Relaxed structures from a DFT study of randomly placed O atoms on N sites in ZrN (Fm-3m); 12.0 per 100 lattice sites, or 24% of the N sites

They can include metastable forms, forms that only their symmetry keeps from distorting, and reference structures, such as a clean host or a free molecule. Many lattices were held, and may come from another functional. Learned potentials proposed many of the starting structures, and made any amorphous part.

A periodic cell (79 N, 25 O and 104 Zr atoms), relaxed in PBEsol with the lattice free:
208
Lattice="6.8397 -9.105 6.8308 -11.3889 -6.8316 -0.0146 4.5491 -6.845 -11.3955" pbc="T T T"
N 2.282 -9.124 -9.154
N -4.571 -15.95 -9.148
Zr -4.601 -13.679 -9.073
O -2.242 -13.709 -9.111
N -4.56 -11.403 -9.132
Zr -2.378 -11.364 -9.138
O -0.054 -11.385 -9.138
Zr 2.301 -11.398 -9.123
N -2.273 -9.135 -9.138
Zr 4.568 -9.097 -9.133
Zr 2.272 -6.893 -9.06
N 4.543 -6.817 -9.126
Zr 0.074 -13.653 -9.019
Zr 0.011 -9.047 -9.048
Zr -2.282 -18.26 -6.851
N -0.008 -18.235 -6.866
Zr -4.61 -15.951 -6.858
O -2.27 -15.913 -6.895
N 2.293 -15.944 -6.856
Zr 2.261 -13.665 -6.853
N -6.859 -11.381 -6.876
N -2.262 -11.372 -6.865
Zr -2.297 -9.118 -6.9
N -0.014 -9.123 -6.854
Zr 2.275 -9.105 -6.909
Zr 4.561 -6.835 -6.903
Zr 0.067 -15.962 -6.83
N -4.547 -13.683 -6.847
N -0.021 -13.692 -6.836
N 4.546 -13.674 -6.841
Zr 6.831 -13.688 -6.826
Zr -2.279 -13.589 -6.793
Zr -4.557 -11.403 -6.844
Zr 0.014 -11.414 -6.794
N 2.285 -11.377 -6.832
Zr 4.546 -11.396 -6.842
N 6.825 -11.408 -6.842
N -4.543 -9.112 -6.826
N 4.542 -9.115 -6.832
Zr 0.008 -6.825 -6.839
N 2.296 -6.846 -6.814
Zr 2.252 -4.618 -6.781
Zr 0.001 -18.273 -4.653
Zr -0.003 -13.593 -4.657
Zr -6.841 -11.343 -4.661
N -0.006 -20.497 -4.556
Zr 2.282 -20.435 -4.581
Zr 4.491 -18.257 -4.58
N -2.251 -18.215 -4.593
N 2.257 -18.204 -4.563
Zr -2.367 -15.978 -4.579
N 4.565 -15.959 -4.574
N -4.576 -15.945 -4.574
Zr 2.338 -15.949 -4.575
Zr 6.777 -15.892 -4.588
O 9.108 -15.922 -4.557
Zr 11.382 -15.94 -4.56
Zr -4.502 -13.661 -4.588
N -2.26 -13.711 -4.562
Zr 4.552 -13.658 -4.561
Zr 9.107 -13.587 -4.611
Zr -2.291 -11.46 -4.575
Zr 2.261 -11.455 -4.553
N -4.574 -11.387 -4.561
N -0.017 -11.365 -4.566
N 4.564 -11.391 -4.56
Zr 6.864 -11.401 -4.613
Zr 4.634 -9.177 -4.554
N -6.844 -9.121 -4.55
Zr -4.617 -9.117 -4.55
Zr 0.022 -9.112 -4.649
O 2.302 -9.106 -4.554
N -4.541 -6.853 -4.556
N -0.007 -6.871 -4.57
Zr 2.205 -6.778 -4.556
O 4.536 -6.841 -4.556
Zr 0.064 -4.648 -4.638
N 2.292 -4.559 -4.56
O 6.827 -18.236 -4.544
O -0.012 -15.927 -4.527
N 2.264 -13.686 -4.549
N 6.832 -13.668 -4.545
O -2.257 -9.097 -4.545
Zr -2.256 -6.802 -4.545
Zr 0.093 -20.542 -2.292
Zr -2.354 -18.171 -2.348
O -0.053 -18.225 -2.313
Zr 2.312 -18.221 -2.287
N 6.831 -15.963 -2.302
Zr -4.578 -15.935 -2.281
O -2.227 -15.88 -2.309
N 2.284 -15.944 -2.293
Zr 4.544 -15.949 -2.284
Zr 6.796 -13.75 -2.274
N -4.583 -13.677 -2.313
O -0.01 -13.717 -2.335
Zr 2.331 -13.664 -2.255
N 4.572 -13.655 -2.283
Zr -2.346 -13.587 -2.302
O 9.149 -13.644 -2.282
O -6.827 -11.423 -2.318
Zr -4.48 -11.395 -2.292
N -2.259 -11.36 -2.301
Zr 0.007 -11.414 -2.284
N 2.252 -11.376 -2.313
Zr 4.469 -11.369 -2.326
O 6.746 -11.446 -2.301
N -9.121 -9.128 -2.308
Zr -6.845 -9.06 -2.257
N -4.579 -9.116 -2.291
O -0.003 -9.128 -2.322
N 4.574 -9.124 -2.279
N -2.258 -6.855 -2.289
N -6.832 -6.836 -2.3
Zr -4.538 -6.822 -2.314
Zr 0.008 -6.832 -2.288
N 2.293 -6.847 -2.306
Zr 2.268 -4.576 -2.303
O -0.023 -4.534 -2.32
Zr 0.076 -15.983 -2.203
Zr -2.346 -9.115 -2.21
Zr 2.342 -9.106 -2.206
Zr 4.548 -6.915 -2.221
Zr -2.353 -4.58 -2.226
Zr 0.002 -2.192 -2.224
O -2.193 -18.247 -0.054
Zr 4.553 -13.75 -0.058
Zr 2.22 -11.391 -0.088
Zr -4.567 -9.185 -0.074
Zr -6.85 -6.831 -0.063
Zr -4.558 -4.566 -0.092
Zr 0.082 -18.213 0.02
N 4.566 -15.97 0.001
N -4.568 -15.915 -0.009
Zr -2.311 -15.921 0.041
N -0.023 -15.943 -0.01
Zr 2.281 -15.928 -0.011
Zr -4.545 -13.665 -0.033
N -2.256 -13.686 -0.028
Zr 0.027 -13.665 0.022
N 2.304 -13.648 0.028
N 6.811 -13.632 -0.022
Zr -6.839 -11.366 0.041
N -4.56 -11.404 -0.01
Zr -2.267 -11.394 -0.017
N 0.002 -11.389 0
O 4.589 -11.431 0.044
Zr 6.91 -11.353 -0.036
Zr -9.105 -9.181 -0.034
N -6.833 -9.095 -0.013
N -2.294 -9.098 0.011
Zr 0.002 -9.115 0.035
N 2.286 -9.12 0.019
Zr 4.568 -9.081 0
O -9.126 -6.825 -0.031
Zr -2.22 -6.813 -0.027
N -0.012 -6.831 -0.003
Zr 2.254 -6.834 -0.033
N 4.548 -6.827 -0.002
N -6.826 -4.577 0.007
N -2.284 -4.553 0.007
Zr -0.007 -4.558 0.04
N 2.27 -4.573 -0.018
Zr -2.222 -2.333 -0.029
N 0.015 -2.273 -0.006
O -4.579 -6.846 0.06
Zr 0.006 -15.952 2.243
Zr -4.56 -15.904 2.25
N -2.28 -15.944 2.25
Zr -6.922 -9.171 2.179
Zr -2.23 -18.233 2.291
N -4.547 -13.657 2.266
Zr -2.264 -13.661 2.257
N 0.02 -13.668 2.271
Zr 2.249 -13.735 2.278
O 4.595 -13.599 2.269
N -6.819 -11.395 2.276
Zr -4.536 -11.422 2.277
N -2.271 -11.383 2.266
Zr -0.059 -11.389 2.27
O 2.29 -11.402 2.261
O 6.816 -11.437 2.273
O -4.597 -9.064 2.282
Zr -2.236 -9.1 2.263
N 0.007 -9.115 2.266
Zr 2.287 -9.062 2.269
N 4.553 -9.079 2.267
N -2.266 -6.829 2.257
Zr -0.017 -6.834 2.275
N 2.26 -6.831 2.271
Zr 4.548 -6.838 2.272
N -0.007 -4.546 2.28
Zr 2.282 -4.55 2.276
Zr 4.562 -11.293 2.368
Zr -2.282 -15.954 4.467
N -4.561 -15.915 4.542
N -2.26 -13.676 4.536
N 2.268 -13.646 4.515
Zr -2.277 -11.384 4.547
N 0.015 -11.388 4.54
Zr 0 -9.108 4.543
N 2.272 -9.105 4.539
Zr 4.552 -9.121 4.5
Zr -4.542 -13.665 4.561
Zr 0.017 -13.67 4.564
Zr 2.306 -11.376 4.561
N 4.587 -11.411 4.567
N 4.563 -6.827 4.552

A periodic cell (79 N, 25 O and 104 Zr atoms), relaxed in PBEsol with the lattice free:
208
Lattice="-11.377 0.0006 -6.8242 -4.5589 9.1168 9.1117 4.5567 9.1135 -9.1094" pbc="T T T"
Zr -4.623 9.017 -13.672
N -6.821 9.124 -13.668
N -6.835 6.82 -11.363
Zr -4.544 6.784 -11.395
N -9.09 9.119 -11.368
Zr -6.873 9.114 -11.402
N 0.009 9.109 -11.409
O -4.525 9.155 -11.405
N -6.832 11.4 -11.387
Zr -2.203 9.051 -11.305
Zr -4.601 11.479 -11.303
Zr -2.268 6.84 -9.168
Zr 0.006 9.125 -9.175
O -6.801 4.548 -9.093
Zr -9.154 4.565 -9.111
N -9.081 6.835 -9.1
N -4.554 6.838 -9.107
Zr -6.828 6.895 -9.111
Zr -9.072 9.115 -9.085
N -6.826 9.113 -9.113
N -2.261 9.095 -9.079
N 2.282 9.1 -9.104
Zr -2.274 11.321 -9.143
N -9.092 11.399 -9.09
Zr -6.824 11.39 -9.11
N -4.549 11.394 -9.095
Zr -9.098 13.681 -9.053
N -6.831 13.678 -9.109
Zr -4.533 9.105 -9.043
Zr -9.087 2.337 -6.868
Zr -2.324 9.138 -6.857
O -2.259 11.424 -6.882
N -11.373 2.275 -6.829
N -6.829 2.272 -6.835
Zr -6.807 4.537 -6.76
Zr -2.345 4.517 -6.82
N -9.085 4.558 -6.837
N -4.559 4.559 -6.831
Zr -9.112 6.829 -6.812
N -6.823 6.821 -6.848
Zr -4.58 6.838 -6.82
Zr 0.068 6.836 -6.792
N 2.302 6.834 -6.841
O -2.255 6.856 -6.846
Zr -11.382 9.114 -6.802
N -9.087 9.11 -6.827
Zr -6.813 9.116 -6.821
N -4.559 9.113 -6.831
O 0.023 9.116 -6.842
Zr 2.348 9.114 -6.83
Zr -9.106 11.391 -6.813
N -6.824 11.401 -6.824
Zr -4.588 11.388 -6.843
Zr 0.067 11.403 -6.804
N 2.296 11.385 -6.827
N -9.098 13.676 -6.83
Zr -6.803 13.686 -6.827
N -4.538 13.676 -6.816
Zr -2.325 13.727 -6.755
Zr -9.043 15.908 -6.824
N -6.817 15.962 -6.81
Zr -11.43 2.29 -4.55
Zr -6.772 2.335 -4.622
N -2.256 4.558 -4.55
Zr -11.313 6.776 -4.638
Zr -6.825 6.823 -4.611
Zr -2.273 6.789 -4.574
Zr 2.253 6.831 -4.56
Zr -9.042 9.109 -4.615
Zr -4.602 9.121 -4.568
Zr 0.062 9.113 -4.565
N -4.53 11.389 -4.558
Zr -2.246 11.439 -4.59
N -11.384 13.671 -4.557
Zr -9.105 13.681 -4.553
N -9.128 15.921 -4.561
O -9.089 2.232 -4.518
N -4.554 2.287 -4.539
N -11.405 4.556 -4.538
Zr -9.125 4.603 -4.549
N -6.832 4.553 -4.543
Zr -4.537 4.566 -4.546
Zr 0.007 4.597 -4.51
N -9.091 6.843 -4.529
N -4.548 6.845 -4.535
N -0.018 6.859 -4.534
O -11.357 9.083 -4.506
N -6.83 9.107 -4.54
O -2.265 9.115 -4.514
Zr -11.385 11.425 -4.548
N -9.106 11.393 -4.547
Zr -6.825 11.393 -4.543
N 0.005 11.369 -4.54
Zr 2.26 11.355 -4.548
Zr -4.534 13.6 -4.543
Zr -0.055 13.634 -4.502
N -6.817 13.687 -4.548
N -2.282 13.678 -4.534
Zr -6.91 15.924 -4.545
O -4.552 15.941 -4.545
Zr -11.374 15.958 -4.478
O -6.86 2.239 -2.321
Zr -4.514 2.281 -2.26
N -2.272 2.277 -2.282
Zr 0.013 2.275 -2.281
Zr -11.304 4.515 -2.27
Zr -6.831 4.536 -2.319
Zr -2.291 4.512 -2.274
O -13.634 4.597 -2.301
N -9.084 4.559 -2.269
N -4.563 4.56 -2.278
N -0.01 4.557 -2.281
O -11.417 6.846 -2.31
Zr -9.136 6.759 -2.26
O -6.85 6.824 -2.27
Zr -4.544 6.839 -2.256
O -2.265 6.842 -2.27
Zr 0.073 6.796 -2.289
O -9.09 9.094 -2.279
N -4.564 9.117 -2.293
O -0.056 9.138 -2.275
Zr -6.759 9.172 -2.267
Zr -13.647 11.391 -2.262
Zr -9.11 11.438 -2.335
N -6.844 11.397 -2.263
Zr -4.607 11.384 -2.274
O -2.267 11.37 -2.303
Zr 0.068 11.454 -2.296
Zr -11.392 13.653 -2.324
N -9.116 13.662 -2.262
Zr -6.827 13.676 -2.263
N -4.545 13.668 -2.281
Zr -2.272 13.73 -2.281
N 0.005 13.683 -2.268
N -6.818 15.947 -2.288
N -2.271 15.95 -2.276
Zr 0.008 15.951 -2.337
Zr -2.368 9.099 -2.198
Zr -11.425 9.188 -2.192
N -11.368 11.403 -2.249
Zr -4.547 15.95 -2.205
Zr -4.498 4.553 -0.055
Zr -4.564 13.681 -0.059
Zr -0.05 0.057 0.015
N -4.569 2.289 0.028
Zr -2.292 2.278 0.006
O -6.818 4.548 0.031
Zr -9.155 4.565 0.005
N -2.275 4.567 -0.018
Zr -0.006 4.562 -0.002
N -13.66 6.841 0.033
N -9.095 6.836 -0.007
N -4.564 6.814 0.014
N -0.012 6.838 -0.039
Zr -2.287 6.859 0.019
Zr -13.664 9.11 -0.05
N -11.383 9.12 0.021
N -6.839 9.125 -0.004
Zr -4.559 9.098 -0.013
N -2.284 9.129 0.007
Zr -11.45 11.335 0.031
N -13.663 11.402 0.017
O -9.122 11.414 -0.009
Zr -6.776 11.401 0.009
N -4.551 11.395 0.012
N -0.009 11.381 -0.02
Zr -0.02 13.602 -0.003
Zr -9.025 13.74 0.015
N -6.81 13.677 0.023
N -2.297 13.662 -0.001
Zr -2.34 15.934 0.005
O -0.003 15.944 -0.003
N -4.56 15.961 0.045
Zr -11.383 6.851 0.058
Zr -6.821 6.889 0.062
Zr -9.107 9.067 0.062
Zr -2.281 11.39 0.059
Zr -2.243 4.498 2.197
Zr -9.111 6.841 2.217
Zr -11.322 9.124 2.235
O -4.557 4.569 2.274
N -6.837 6.844 2.296
O -2.246 6.824 2.316
Zr -4.596 6.903 2.268
O -13.66 9.128 2.287
N -9.105 9.115 2.297
Zr -6.847 9.117 2.276
N -4.564 9.124 2.285
Zr -2.323 9.163 2.256
Zr -4.554 11.33 2.286
Zr -9.124 11.396 2.332
N -6.836 11.404 2.274
N -2.287 11.4 2.286
O -4.573 13.666 2.271
Zr -2.237 13.676 2.275
N -4.539 6.814 4.534
N -2.279 9.119 4.532
Zr -6.844 11.412 4.546
Zr -6.756 6.829 4.555
Zr -2.347 6.905 4.639
O -11.432 9.147 4.593
N -6.842 9.121 4.561
Zr -4.555 9.118 4.582
Zr -9.074 9.173 4.559
N -4.56 11.421 4.55
N -2.283 13.667 4.552
Zr -6.846 9.108 6.843
N -4.571 9.111 6.869

A periodic cell (79 N, 25 O and 104 Zr atoms), relaxed in PBEsol with the lattice free:
208
Lattice="-0.0024 -9.1002 9.0991 -4.5606 9.1094 9.1096 -13.6819 -2.2793 -2.2754" pbc="T T T"
N -13.683 -2.266 0.007
Zr -11.409 -2.276 -0.006
N -9.119 -2.294 0.002
Zr -9.124 -0.062 0.005
Zr -13.692 0.012 0.072
Zr -6.925 0.061 2.208
N -13.673 -4.56 2.282
Zr -11.386 -4.5 2.27
N -9.112 -4.541 2.281
Zr -13.684 -2.282 2.285
N -11.406 -2.279 2.284
Zr -9.172 -2.28 2.265
O -6.826 -2.272 2.272
Zr -4.501 -2.347 2.286
N -2.27 -2.267 2.285
N -13.683 0.016 2.286
Zr -11.379 -0.008 2.276
N -9.13 0 2.278
O -4.593 -0.021 2.284
Zr -2.226 0.018 2.253
O -15.955 2.282 2.29
N -2.276 2.265 2.265
Zr -9.126 2.278 2.36
N -9.123 -6.812 4.535
N -11.41 -4.552 4.539
N -2.268 -4.547 4.55
Zr -0.058 -4.549 4.548
N -9.104 -2.29 4.527
N -4.578 -2.274 4.53
O -6.822 -0.009 4.527
N -2.279 -0.001 4.541
Zr -15.995 2.285 4.544
Zr -11.399 2.279 4.549
Zr -6.827 2.253 4.494
N -4.565 2.261 4.546
Zr -13.69 4.499 4.542
N -13.684 -6.824 4.555
Zr -11.406 -6.838 4.614
Zr -13.675 -4.558 4.558
Zr -9.181 -4.563 4.554
Zr -4.487 -4.551 4.562
O -6.83 -4.537 4.55
N -13.672 -2.274 4.555
Zr -11.38 -2.267 4.564
Zr -6.844 -2.256 4.619
Zr -2.288 -2.269 4.569
N -15.961 0.014 4.564
Zr -13.694 0.015 4.551
N -11.411 0.006 4.558
Zr -9.163 -0.004 4.563
Zr -4.502 0.001 4.624
Zr -2.302 2.225 4.55
N -13.699 2.285 4.558
N -9.112 2.287 4.56
O -6.851 4.527 4.56
Zr -4.567 4.544 4.562
N -11.414 4.563 4.566
O -13.695 -9.108 6.827
Zr -11.334 -9.103 6.812
N -9.122 -9.1 6.831
Zr -13.638 -6.763 6.834
N -11.405 -6.83 6.836
Zr -9.132 -6.82 6.757
N -6.848 -6.828 6.825
Zr -4.553 -6.762 6.815
N -2.271 -6.846 6.822
Zr -11.42 -4.554 6.775
Zr -2.277 -4.579 6.789
N -13.664 -4.542 6.833
N -9.142 -4.546 6.838
N -4.56 -4.529 6.839
N -15.955 -2.283 6.837
Zr -13.676 -2.288 6.774
Zr -9.117 -2.268 6.806
N -6.838 -2.278 6.846
Zr -4.565 -2.27 6.753
N -2.274 -2.286 6.846
Zr -15.905 -0.089 6.844
N -13.684 -0.002 6.819
Zr -11.405 -0.003 6.84
N -9.117 0.02 6.836
N -4.563 0.005 6.829
Zr -2.289 0.011 6.835
O -15.965 2.25 6.814
N -11.393 2.295 6.84
Zr -9.181 2.29 6.756
O -6.85 2.288 6.837
Zr -4.506 2.277 6.765
N -9.109 4.535 6.832
N -4.576 4.531 6.837
Zr -15.95 4.607 6.829
N -13.671 4.554 6.82
Zr -11.395 4.58 6.779
Zr -4.559 6.807 6.811
Zr -6.914 -9.103 6.884
Zr -6.849 -4.544 6.877
N -11.402 -2.284 6.851
Zr -6.833 -0.051 6.876
Zr -13.613 2.285 6.854
Zr -6.83 4.617 6.887
Zr -13.682 6.823 6.891
Zr -9.13 6.76 6.854
Zr -11.395 6.889 9.042
N -11.419 -9.096 9.088
N -6.848 -9.093 9.1
Zr -4.563 -9.105 9.093
N -2.276 -9.095 9.099
Zr -11.502 -6.874 9.083
Zr -2.366 -6.863 9.09
N -13.709 -6.848 9.094
O -9.146 -6.804 9.11
Zr -6.775 -6.838 9.101
N -4.576 -6.848 9.102
Zr -13.685 -4.618 9.11
Zr -4.626 -4.622 9.105
O -11.386 -4.545 9.11
Zr -9.06 -4.477 9.104
N -6.848 -4.549 9.097
O -2.301 -4.506 9.129
O -13.69 -2.277 9.106
N -9.121 -2.268 9.098
Zr -6.892 -2.256 9.105
O -4.521 -2.279 9.109
Zr -16.037 -2.219 9.107
Zr -11.35 -2.205 9.129
Zr -2.188 -2.187 9.052
Zr -9.121 -0.055 9.052
N -15.957 0.003 9.11
N -11.397 0.002 9.116
N -6.849 0.011 9.093
Zr -4.572 0.021 9.081
Zr -13.68 0.069 9.052
Zr -11.463 2.208 9.123
Zr -15.948 2.262 9.091
N -13.684 2.29 9.124
O -9.12 2.285 9.095
O -4.54 2.31 9.098
Zr -18.234 4.548 9.114
N -15.977 4.546 9.107
Zr -13.756 4.549 9.109
O -11.381 4.543 9.118
Zr -9.044 4.62 9.103
N -6.832 4.558 9.115
Zr -4.627 4.629 9.097
N -9.131 6.843 9.136
Zr -6.86 6.837 9.103
N -4.566 6.831 9.099
Zr -4.563 9.036 9.12
Zr -6.824 2.27 9.17
Zr -6.83 -4.555 11.326
Zr -6.755 0.004 11.311
Zr -13.618 -6.804 11.363
N -11.393 -6.817 11.354
N -6.855 -6.826 11.362
Zr -4.566 -6.757 11.39
N -13.696 -4.563 11.376
N -9.131 -4.555 11.371
Zr -2.266 -4.623 11.4
Zr -15.961 -4.481 11.43
Zr -11.423 -4.525 11.44
N -4.534 -4.531 11.377
Zr -13.672 -2.352 11.372
N -15.94 -2.272 11.379
Zr -9.13 -2.317 11.397
N -6.862 -2.271 11.38
O -2.3 -2.286 11.356
N -11.412 -2.248 11.392
Zr -16.011 -0.069 11.374
O -13.665 -0.007 11.39
Zr -11.368 0.018 11.356
O -9.071 0.031 11.359
N -4.553 -0.02 11.36
O -15.954 2.263 11.372
Zr -13.602 2.342 11.389
N -11.385 2.27 11.375
N -6.857 2.266 11.394
Zr -4.561 2.273 11.44
Zr -9.136 2.352 11.446
Zr -11.41 4.485 11.389
Zr -6.833 4.549 11.378
N -4.543 4.547 11.374
N -9.131 4.56 11.386
Zr -4.634 -2.291 11.452
O -13.681 -2.244 13.645
N -15.975 -0.001 13.645
Zr -9.188 0.003 13.625
Zr -4.502 0 13.647
Zr -11.389 2.279 13.646
N -15.959 -4.537 13.664
Zr -9.181 -4.532 13.654
Zr -16.039 -2.271 13.652
Zr -11.32 -2.3 13.651
N -9.102 -2.265 13.68
Zr -6.855 -2.285 13.651
N -4.57 -2.277 13.657
O -11.48 0.007 13.683
O -6.878 -0.02 13.652
Zr -13.761 0.086 13.706
N -9.119 2.281 13.665
Zr -6.851 2.323 13.657
N -4.567 2.282 13.657
N -15.967 -2.262 15.922
N -11.412 -2.249 15.906
N -6.848 -2.242 15.925
O -9.123 0.004 15.913
N -4.573 0.004 15.938
Zr -4.556 2.295 15.866
Zr -6.78 0.014 16
